Relaxed structures: P3221 SiO2(10-10) on C2/c Nb2O5(100)

1 cell of SiO2(10-10) on 1 of Nb2O5(100), with [1-210] along [010]; the film is strained by +3.0% and −0.1% in the plane and −0.8% along its normal. The learned potential PET-MAD placed the film on the substrate, for up to three pairs of terminations. DFT then relaxed up to 6 Å on each side of the interface, with the rest of the substrate held and the rest of the film rigid, and the same atoms of each slab alone.

The strained slab of P3221 SiO2(10-10) alone (30 O and 15 Si atoms), relaxed in r2SCAN+rVV10:
45
Lattice="4.868 0 0 0 5.5447 0 0 0 34.56" pbc="T T F"
O 2.01 1.793 7.048
O 3.78 3.968 7.377
Si 2.487 2.985 7.877
Si 0.01 4.828 8.075
O 1.437 4.248 8.213
O 4.603 0.578 8.914
O 2.962 2.608 9.433
Si 3.7 1.332 10.053
O 2.764 0.151 10.639
O 4.67 1.925 11.209
O 0.809 4.33 11.76
Si 2.264 4.996 12.003
Si 4.699 3.146 12.282
O 3.24 3.8 12.513
O 2.214 0.646 13.093
O 0.357 2.494 13.661
Si 1.28 1.295 14.238
O 0.357 0.097 14.817
O 2.214 1.946 15.383
O 3.24 4.337 15.964
Si 4.698 4.99 16.196
Si 2.265 3.146 16.469
O 0.806 3.8 16.7
O 4.648 0.646 17.28
O 2.791 2.494 17.849
Si 3.715 1.295 18.426
O 2.791 0.097 19.004
O 4.648 1.946 19.57
O 0.805 4.337 20.151
Si 2.264 4.99 20.383
Si 4.699 3.146 20.657
O 3.24 3.8 20.888
O 2.214 0.646 21.468
O 0.363 2.496 22.036
Si 1.272 1.288 22.61
O 0.344 0.099 23.189
O 2.188 1.902 23.788
O 3.251 4.281 24.254
Si 4.686 4.955 24.547
Si 2.27 3.141 24.835
O 0.826 3.811 25.062
O 4.5 0.584 25.658
O 2.84 2.51 26.214
Si 3.265 1.01 26.607
O 2.549 0.115 27.589

The interface (12 Nb, 60 O and 15 Si atoms), relaxed in r2SCAN+rVV10:
87
Lattice="4.868 0 0 0 5.5447 0 0 0 51.84" pbc="T T F"
O 4.728 2.349 6.593
O 0.142 5.122 6.597
Nb 3.782 0.767 7.395
O 2.331 2.125 7.379
Nb 1.077 3.539 7.394
O 2.537 4.896 7.376
O 4.353 0.87 9.185
O 0.513 3.641 9.186
O 2.152 0.005 10.522
O 2.714 2.777 10.522
Nb 3.685 1.32 10.923
Nb 1.184 4.093 10.923
O 0.352 2.2 11.729
O 4.516 4.972 11.729
O 2.786 1.142 12.82
O 2.082 3.915 12.82
Nb 1.259 2.033 13.636
Nb 3.609 4.805 13.636
O 0.276 0.571 14.018
O 4.592 3.344 14.018
O 1.948 2.5 15.358
O 2.92 5.272 15.358
O 4.592 1.657 16.697
O 0.276 4.429 16.697
Nb 3.609 0.195 17.079
Nb 1.259 2.967 17.079
O 2.082 1.086 17.895
O 2.786 3.858 17.895
O 4.522 0.037 19.003
O 0.359 2.796 18.991
Nb 3.671 3.697 19.742
Nb 1.158 0.938 19.882
O 2.728 2.232 20.177
O 2.175 5.008 20.2
O 4.46 4.09 21.486
O 0.593 1.385 21.611
O 2.646 0.285 22.833
O 2.19 3.178 23.147
Nb 3.69 4.319 23.137
Nb 1.258 1.405 23.508
O 0.121 5.528 24.038
O 4.551 2.71 24.248
O 2.317 1.429 25.168
Si 3.588 2.349 25.538
O 3.02 3.822 25.991
O 4.537 1.708 26.661
O 0.915 4.97 27.198
Si 2.369 4.31 27.403
Si 4.759 0.546 27.757
O 3.343 5.395 28.094
O 2.277 2.99 28.341
O 0.45 1.23 29.106
Si 1.418 2.431 29.59
O 0.55 3.676 30.156
O 2.4 1.825 30.721
O 3.425 4.979 31.303
Si 0.015 4.326 31.535
Si 2.45 0.626 31.808
O 0.992 5.517 32.039
O 4.833 3.125 32.619
O 2.977 1.278 33.187
Si 3.9 2.476 33.765
O 2.977 3.675 34.343
O 4.834 1.825 34.909
O 0.991 4.979 35.49
Si 2.449 4.326 35.722
Si 0.016 0.626 35.995
O 3.425 5.517 36.227
O 2.399 3.125 36.806
O 0.543 1.278 37.375
Si 1.466 2.476 37.952
O 0.543 3.675 38.531
O 2.4 1.825 39.096
O 3.425 4.979 39.678
Si 0.015 4.326 39.91
Si 2.449 0.631 40.183
O 0.997 5.508 40.432
O 4.847 3.113 40.99
O 2.946 1.33 41.55
Si 3.891 2.498 42.142
O 3.152 3.748 42.809
O 4.811 1.732 43.261
O 1.67 5.443 43.998
Si 0.225 0.446 44.114
Si 2.696 4.161 44.358
O 4.007 5.139 44.843
O 2.195 3.017 45.236

The strained slab of P3221 SiO2(10-10) alone (30 O and 15 Si atoms), relaxed in r2SCAN+rVV10:
45
Lattice="4.868 0 0 0 5.5447 0 0 0 34.56" pbc="T T F"
O 2.567 1.142 7.309
Si 3.384 2.149 8.085
O 3.014 3.686 8.373
O 4.695 1.783 8.954
O 0.987 4.975 9.544
Si 2.444 4.332 9.745
Si 4.865 0.591 10.048
O 3.421 5.474 10.335
O 2.371 3.085 10.793
O 0.525 1.275 11.41
Si 1.455 2.47 11.975
O 0.545 3.678 12.556
O 2.392 1.824 13.122
O 3.417 4.979 13.704
Si 0.007 4.325 13.935
Si 2.442 0.625 14.209
O 0.984 5.516 14.44
O 4.825 3.124 15.02
O 2.969 1.277 15.588
Si 3.892 2.475 16.166
O 2.969 3.674 16.744
O 4.826 1.824 17.31
O 0.983 4.979 17.891
Si 2.441 4.325 18.123
Si 0.008 0.625 18.396
O 3.418 5.516 18.627
O 2.391 3.124 19.207
O 0.535 1.277 19.776
Si 1.458 2.475 20.353
O 0.535 3.674 20.931
O 2.392 1.824 21.497
O 3.417 4.979 22.078
Si 0.007 4.325 22.31
Si 2.441 0.63 22.584
O 0.989 5.507 22.833
O 4.839 3.112 23.391
O 2.938 1.329 23.951
Si 3.883 2.497 24.542
O 3.145 3.747 25.209
O 4.804 1.731 25.662
O 1.662 5.442 26.399
Si 0.217 0.445 26.514
Si 2.688 4.16 26.759
O 3.999 5.138 27.244
O 2.187 3.016 27.637
